Relaxed structures: P63/mmc WSe2(0001) on Fm-3m HgF2(111)

4 cells of WSe2(0001) on 3 of HgF2(111), with [2-1-10] along [1-21]; the film is strained by +2.8% and +2.8% in the plane and −1.0% along its normal. The learned potential PET-MAD placed the film on the substrate, for up to three pairs of terminations. DFT then relaxed up to 6 Å on each side of the interface, with the rest of the substrate held and the rest of the film rigid, and the same atoms of each slab alone.

The interface (42 F, 21 Hg, 32 Se and 16 W atoms), relaxed in r2SCAN+rVV10:
111
Lattice="0 6.7851 0 -5.8761 -3.3925 0 0 0 60.48" pbc="T T F"
F -1.961 -1.123 7.011
F -3.92 2.269 7.011
F -0.002 2.269 7.011
Hg -3.92 0.006 7.769
Hg -0.002 0.006 7.769
Hg -1.961 3.399 7.769
F -3.92 -2.257 8.57
F -1.961 1.136 8.57
F -0.003 4.528 8.57
F -3.921 0 10.209
F -0.003 0 10.209
F -1.962 3.393 10.209
Hg -1.959 1.13 10.978
Hg -3.918 4.522 10.978
Hg 0 4.522 10.978
F -1.959 -1.131 11.782
F -3.917 2.262 11.782
F 0 2.262 11.782
F -3.917 -2.262 13.381
F -1.959 1.131 13.381
F 0 4.523 13.381
Hg -1.959 -1.131 14.181
Hg -3.917 2.262 14.181
Hg 0 2.262 14.181
F -3.917 0 14.98
F 0 0 14.98
F -1.959 3.393 14.98
F -1.959 -1.131 16.58
F -3.917 2.262 16.58
F 0 2.262 16.58
Hg -3.917 0 17.379
Hg 0 0 17.379
Hg -1.959 3.393 17.379
F -3.917 -2.262 18.179
F -1.959 1.131 18.179
F 0 4.523 18.179
F -3.917 0 19.778
F 0 0 19.778
F -1.959 3.393 19.778
Hg -3.917 -2.262 20.578
Hg -1.959 1.131 20.578
Hg 0 4.523 20.578
F -1.959 -1.131 21.378
F -3.917 2.262 21.378
F 0 2.262 21.378
F -1.96 1.121 22.97
F -3.907 4.526 22.976
F -0.011 4.529 22.972
Hg -1.957 -1.129 23.731
Hg -3.918 2.258 23.755
Hg -0.001 2.261 23.754
F -5.819 -3.355 24.563
F -3.978 0.022 24.559
F -1.953 3.329 24.562
F -1.956 -1.129 26.023
F -3.919 2.261 26.235
F -5.872 -1.129 26.274
Hg -3.908 -0.003 26.936
Hg -0.005 -0.001 26.937
Hg -1.958 3.398 26.939
F -1.969 1.001 27.714
F -3.798 4.577 27.715
F -0.106 4.605 27.709
Se -4.915 -2.833 30.284
Se -1.95 -1.125 30.27
Se -4.864 0.555 30.283
Se -1.947 2.296 30.283
W -3.904 -1.138 31.908
W -0.984 0.574 31.909
W -3.908 2.268 31.907
W -0.961 3.974 31.908
Se -4.898 -2.828 33.541
Se -1.95 -1.125 33.544
Se -4.877 0.566 33.541
Se -1.95 2.279 33.541
Se -3.904 -1.125 36.754
Se -0.966 0.572 36.754
Se -3.904 2.268 36.754
Se -0.966 3.964 36.754
W -4.882 0.571 38.39
W -1.944 2.267 38.39
W -4.882 3.964 38.39
W -1.944 5.66 38.39
Se -3.904 -1.125 40.027
Se -0.966 0.571 40.027
Se -3.904 2.268 40.027
Se -0.966 3.964 40.027
Se -4.882 0.57 43.233
Se -1.944 2.266 43.233
Se -4.882 3.962 43.233
Se -1.944 5.658 43.233
W -3.904 -1.126 44.868
W -0.966 0.57 44.868
W -3.904 2.266 44.868
W -0.966 3.963 44.868
Se -4.882 0.569 46.503
Se -1.944 2.266 46.503
Se -4.882 3.962 46.503
Se -1.944 5.658 46.503
Se -3.901 -1.119 49.835
Se -0.962 0.577 49.835
Se -3.901 2.274 49.835
Se -0.962 3.97 49.835
W -4.88 -2.817 51.466
W -1.942 -1.12 51.466
W -4.88 0.576 51.466
W -1.942 2.272 51.466
Se -3.9 -1.12 53.1
Se -0.962 0.576 53.1
Se -3.9 2.272 53.1
Se -0.962 3.968 53.1

The strained slab of P63/mmc WSe2(0001) alone (32 Se and 16 W atoms), relaxed in r2SCAN+rVV10:
48
Lattice="0 6.7851 0 -5.8761 -3.3925 0 0 0 36" pbc="T T F"
Se -4.956 -2.8 6.556
Se -2.018 -1.103 6.556
Se -4.956 0.593 6.556
Se -2.018 2.289 6.556
W -3.976 -1.103 8.189
W -1.038 0.593 8.189
W -3.976 2.289 8.189
W -1.038 3.985 8.189
Se -4.956 -2.799 9.824
Se -2.018 -1.103 9.824
Se -4.956 0.593 9.823
Se -2.018 2.289 9.824
Se -3.99 -1.102 13.127
Se -1.052 0.595 13.127
Se -3.99 2.291 13.127
Se -1.052 3.987 13.127
W -4.968 -2.798 14.763
W -2.03 -1.102 14.763
W -4.968 0.594 14.763
W -2.03 2.291 14.763
Se -3.99 -1.102 16.4
Se -1.052 0.594 16.4
Se -3.99 2.291 16.4
Se -1.052 3.987 16.4
Se -4.968 -2.8 19.606
Se -2.03 -1.104 19.606
Se -4.968 0.593 19.606
Se -2.03 2.289 19.606
W -3.99 -1.103 21.241
W -1.052 0.593 21.241
W -3.99 2.29 21.241
W -1.052 3.986 21.241
Se -4.968 -2.8 22.877
Se -2.03 -1.104 22.877
Se -4.968 0.592 22.877
Se -2.03 2.289 22.877
Se -3.987 -1.096 26.208
Se -1.049 0.601 26.208
Se -3.987 2.297 26.208
Se -1.049 3.993 26.208
W -4.966 -2.793 27.839
W -2.028 -1.097 27.839
W -4.966 0.599 27.839
W -2.028 2.295 27.839
Se -3.986 -1.097 29.474
Se -1.048 0.599 29.474
Se -3.986 2.295 29.474
Se -1.048 3.991 29.474
